Relaxed structures: I4/mmm Na2HgO2(110) on Fm-3m PbF2(110)

3 cells of Na2HgO2(110) on 4 of PbF2(110), with [1-1-1] along [1-1-2]; the film is strained by +2.2% and +1.6% in the plane and −1.1% along its normal. The learned potential PET-MAD placed the film on the substrate, for up to three pairs of terminations. DFT then relaxed up to 6 Å on each side of the interface, with the rest of the substrate held and the rest of the film rigid, and the same atoms of each slab alone.

The interface (72 F, 24 Hg, 48 Na, 48 O and 36 Pb atoms), relaxed in r2SCAN+rVV10:
228
Lattice="4.1675 5.8937 0 -12.5025 5.8937 0 0 0 50.4" pbc="T T F"
F -2.082 1.389 7.444
F -6.251 4.497 7.422
F -2.084 4.497 7.422
F 2.084 4.497 7.422
Pb -8.353 5.891 7.38
Pb -4.185 5.891 7.38
Pb -0.018 5.891 7.38
Pb 4.15 5.891 7.38
F -10.417 7.282 7.444
F -6.25 7.282 7.444
F -2.082 7.282 7.444
F -6.251 10.391 7.422
F -0.001 1.4 9.284
Pb -2.087 2.947 9.261
Pb 2.08 2.947 9.261
F -8.339 4.49 9.279
F -4.171 4.49 9.279
F -0.004 4.49 9.279
F -8.336 7.294 9.284
F -4.168 7.294 9.284
F -0.001 7.294 9.284
Pb -6.255 8.841 9.261
Pb -2.087 8.841 9.261
F -8.339 10.384 9.279
F -2.084 1.457 11.498
F -6.248 4.429 11.491
F -2.081 4.429 11.491
F 2.087 4.429 11.491
Pb -8.34 5.891 11.505
Pb -4.172 5.891 11.505
Pb -0.005 5.891 11.505
Pb 4.163 5.891 11.505
F -10.419 7.351 11.498
F -6.252 7.351 11.498
F -2.084 7.351 11.498
F -6.248 10.323 11.491
F 0 1.473 13.562
Pb -6.251 2.947 13.562
Pb -2.084 2.947 13.562
Pb 2.084 2.947 13.562
F -8.335 4.42 13.562
F -4.168 4.42 13.562
F 0 4.42 13.562
F -8.335 7.367 13.562
F -4.168 7.367 13.562
F 0 7.367 13.562
Pb -6.251 8.841 13.562
F -8.335 10.314 13.562
Pb 0 0 15.646
F -2.084 1.473 15.646
F -6.251 4.42 15.646
F -2.084 4.42 15.646
F 2.084 4.42 15.646
Pb -8.335 5.894 15.646
Pb -4.168 5.894 15.646
Pb 0 5.894 15.646
F -10.419 7.367 15.646
F -6.251 7.367 15.646
F -2.084 7.367 15.646
F -6.251 10.314 15.646
F 0 1.473 17.73
Pb -6.251 2.947 17.73
Pb -2.084 2.947 17.73
Pb 2.084 2.947 17.73
F -8.335 4.42 17.73
F -4.168 4.42 17.73
F 0 4.42 17.73
F -8.335 7.367 17.73
F -4.168 7.367 17.73
F 0 7.367 17.73
Pb -6.251 8.841 17.73
F -8.335 10.314 17.73
F -6.224 4.524 19.649
F -2.167 1.482 19.828
F 2.095 4.445 19.839
Pb -4.207 5.846 19.804
Pb -12.423 5.944 19.781
Pb -8.284 5.874 19.791
Pb -0.04 5.933 19.82
F -10.377 7.399 19.787
F -6.216 10.344 19.791
F -2.05 4.285 19.889
F -6.159 7.426 19.866
F -2.042 7.401 19.864
F 0.037 1.67 21.617
F -8.183 4.23 21.737
F 0.038 4.353 21.83
F -8.263 7.519 21.769
F -8.183 10.393 21.834
Pb -2.029 2.906 21.859
F -4.5 4.33 21.896
Pb -6.24 8.88 21.927
Pb -10.24 9.069 21.893
F -4.267 7.157 21.979
F 0.026 7.13 22.229
Pb -2.16 8.602 22.221
F -2.201 5.261 22.71
F 2.137 5.188 23.465
Pb -0.176 5.402 23.846
Pb -4.252 5.758 23.78
Pb -8.299 5.899 23.834
F -6.27 7.196 23.774
Pb -12.155 6.37 23.878
F -0.641 2.898 24.107
F -6.469 4.328 24.127
F -10.155 7.652 24.137
F -6.338 10.498 24.197
F -2.71 7.439 24.315
Na -6.954 3.686 26.232
O -8.142 6.132 26.182
O -12.019 6.446 26.286
Na -0.441 2.881 26.372
O -2.05 4.684 26.423
Hg -6.47 7.261 26.429
Na -9.985 7.87 26.372
Na -5.916 10.492 26.416
Hg -3.579 3.418 26.496
Hg 3.036 5.265 26.489
Na -2.964 6.847 26.528
O 1.437 4.146 26.592
O -4.849 8.369 26.6
O -0.92 8.057 26.652
Na -0.15 5.901 26.81
O -0.717 2.571 28.789
O -6.707 4.18 28.751
Hg -5.083 5.339 28.792
Na -8.43 5.846 28.759
Na -11.518 6.707 28.793
O -9.48 8.005 28.752
Na -4.522 8.68 28.846
Hg -7.898 9.219 28.772
O -6.327 10.447 28.778
Hg -2.307 1.382 28.89
Na 1.261 3.861 28.889
Na -1.785 4.757 28.872
O -3.453 6.489 28.859
Na -1.461 7.884 28.898
O 0.279 6.077 28.982
Na -0.383 2.804 31.188
Hg -3.719 3.342 31.19
Na -7.051 3.873 31.188
O 1.657 4.058 31.187
O -2.145 4.586 31.186
Na -10.107 4.769 31.188
Hg 3.227 5.307 31.19
Na -0.105 5.837 31.188
O -8.067 6.022 31.187
O -11.869 6.551 31.186
Na -3.162 6.734 31.188
Hg -6.497 7.271 31.19
Na -9.83 7.802 31.188
O -1.121 7.987 31.187
O -4.923 8.515 31.186
Hg -2.329 1.378 33.533
O -0.755 2.621 33.529
Na 1.284 3.873 33.53
O -6.678 4.058 33.53
Na -1.772 4.769 33.53
Hg -5.108 5.307 33.533
Na -8.44 5.837 33.53
O 0.268 6.023 33.53
O -3.534 6.551 33.529
Na -11.497 6.734 33.53
Na -1.495 7.802 33.53
O -9.456 7.987 33.53
Na -4.551 8.698 33.53
Hg -7.886 9.236 33.533
O -6.312 10.48 33.529
Na -0.383 2.804 35.872
Hg -3.719 3.342 35.875
Na -7.051 3.873 35.872
O 1.657 4.058 35.872
O -2.145 4.586 35.871
Na -10.107 4.769 35.872
Hg 3.227 5.307 35.875
Na -0.105 5.837 35.872
O -8.067 6.022 35.872
O -11.869 6.551 35.871
Na -3.162 6.734 35.872
Hg -6.497 7.271 35.875
Na -9.83 7.802 35.872
O -1.121 7.987 35.872
O -4.923 8.515 35.871
Hg -2.329 1.378 38.217
O -0.755 2.621 38.213
Na 1.284 3.873 38.215
O -6.678 4.058 38.214
Na -1.772 4.769 38.215
Hg -5.108 5.307 38.217
Na -8.44 5.837 38.215
O 0.268 6.023 38.214
O -3.534 6.551 38.213
Na -11.497 6.734 38.215
Na -1.495 7.802 38.215
O -9.456 7.987 38.214
Na -4.551 8.698 38.215
Hg -7.886 9.236 38.217
O -6.312 10.48 38.213
Na -0.391 2.775 40.562
Hg -3.716 3.338 40.565
Na -7.047 3.9 40.562
O 1.619 4.118 40.557
O -2.108 4.525 40.559
Hg 3.23 5.302 40.565
Na -0.101 5.865 40.562
O -8.106 6.082 40.557
O -11.832 6.489 40.559
Na -3.169 6.705 40.562
Hg -6.494 7.267 40.565
Na -9.825 7.829 40.562
O -1.16 8.047 40.557
O -4.886 8.454 40.559
Na -5.947 10.634 40.562
O -0.716 2.533 42.932
Na 1.222 3.874 42.886
O -6.723 4.138 42.932
Na -1.714 4.764 42.89
Na -8.502 5.838 42.886
O 0.223 6.103 42.932
O -3.494 6.463 42.932
Na -11.438 6.729 42.89
Na -1.557 7.803 42.886
O -9.502 8.067 42.932
Na -4.492 8.694 42.89
O -6.273 10.392 42.932
Hg -2.33 1.372 42.989
Hg -5.108 5.301 42.989
Hg -7.887 9.23 42.989

The strained slab of I4/mmm Na2HgO2(110) alone (24 Hg, 48 Na and 48 O atoms), relaxed in r2SCAN+rVV10:
120
Lattice="4.1675 5.8937 0 -12.5025 5.8937 0 0 0 30.24" pbc="T T F"
Na -0.259 2.781 6.932
Hg -3.653 3.316 6.863
Na -7.047 3.85 6.933
O 1.682 4.117 6.892
O -2.043 4.478 6.892
Na -9.984 4.746 6.932
Hg 3.292 5.28 6.864
Na -0.101 5.814 6.933
O -8.042 6.082 6.892
O -11.768 6.442 6.892
Na -3.037 6.711 6.932
Hg -6.432 7.245 6.863
Na -9.825 7.779 6.933
O -1.096 8.047 6.892
O -4.822 8.407 6.892
Hg -2.263 1.353 9.254
O -0.659 2.536 9.253
Na 1.36 3.881 9.262
O -6.645 4.098 9.254
Na -1.719 4.715 9.261
Hg -5.041 5.282 9.254
Na -8.363 5.847 9.262
O 0.301 6.063 9.254
O -3.438 6.465 9.253
Na -11.444 6.679 9.261
Na -1.417 7.812 9.262
O -9.424 8.027 9.254
Na -4.498 8.644 9.261
Hg -7.82 9.21 9.254
O -6.216 10.393 9.254
Na -0.319 2.782 11.607
Hg -3.654 3.32 11.61
Na -6.987 3.85 11.607
O 1.722 4.036 11.607
O -2.08 4.564 11.606
Na -10.043 4.747 11.607
Hg 3.292 5.285 11.61
Na -0.041 5.815 11.607
O -8.002 6 11.607
O -11.804 6.529 11.606
Na -3.097 6.712 11.607
Hg -6.433 7.249 11.61
Na -9.765 7.78 11.607
O -1.057 7.965 11.607
O -4.858 8.493 11.606
O -0.691 2.599 13.948
Na 1.348 3.851 13.949
O -6.613 4.036 13.949
Na -1.708 4.747 13.949
Na -8.376 5.815 13.949
O 0.333 6 13.949
O -3.469 6.529 13.948
Na -11.432 6.712 13.949
Na -1.43 7.78 13.949
O -9.392 7.965 13.949
Na -4.486 8.676 13.949
O -6.248 10.458 13.948
Hg -2.265 1.356 13.952
Hg -5.043 5.285 13.952
Hg -7.822 9.214 13.952
Na -0.319 2.782 16.292
Hg -3.654 3.32 16.294
Na -6.987 3.85 16.291
O 1.722 4.036 16.291
O -2.08 4.564 16.29
Na -10.043 4.747 16.292
Hg 3.292 5.285 16.294
Na -0.041 5.815 16.291
O -8.002 6 16.291
O -11.804 6.529 16.29
Na -3.097 6.712 16.292
Hg -6.433 7.249 16.294
Na -9.765 7.78 16.291
O -1.057 7.965 16.291
O -4.858 8.493 16.29
Hg -2.265 1.356 18.637
O -0.691 2.599 18.633
Na 1.348 3.851 18.634
O -6.613 4.036 18.634
Na -1.708 4.747 18.634
Hg -5.043 5.285 18.637
Na -8.376 5.815 18.634
O 0.333 6 18.634
O -3.469 6.529 18.633
Na -11.432 6.712 18.634
Na -1.43 7.78 18.634
O -9.392 7.965 18.634
Na -4.486 8.676 18.634
Hg -7.822 9.214 18.637
O -6.248 10.458 18.633
Na -0.326 2.753 20.981
Hg -3.652 3.316 20.984
Na -6.982 3.878 20.981
O 1.683 4.096 20.976
O -2.043 4.503 20.978
Hg 3.294 5.28 20.984
Na -0.036 5.843 20.981
O -8.041 6.061 20.976
O -11.767 6.467 20.978
Na -3.104 6.683 20.981
Hg -6.43 7.245 20.984
Na -9.761 7.807 20.981
O -1.095 8.025 20.976
O -4.822 8.432 20.978
Na -5.883 10.612 20.981
Na 1.286 3.852 23.306
Na -1.649 4.742 23.309
Na -8.438 5.816 23.306
Na -11.374 6.707 23.309
Na -1.492 7.781 23.306
Na -4.428 8.672 23.309
Hg -2.266 1.35 23.408
O -0.651 2.511 23.352
O -6.659 4.116 23.351
Hg -5.044 5.279 23.408
O 0.287 6.081 23.351
O -3.43 6.441 23.352
O -9.437 8.045 23.351
Hg -7.822 9.208 23.408
O -6.208 10.37 23.352
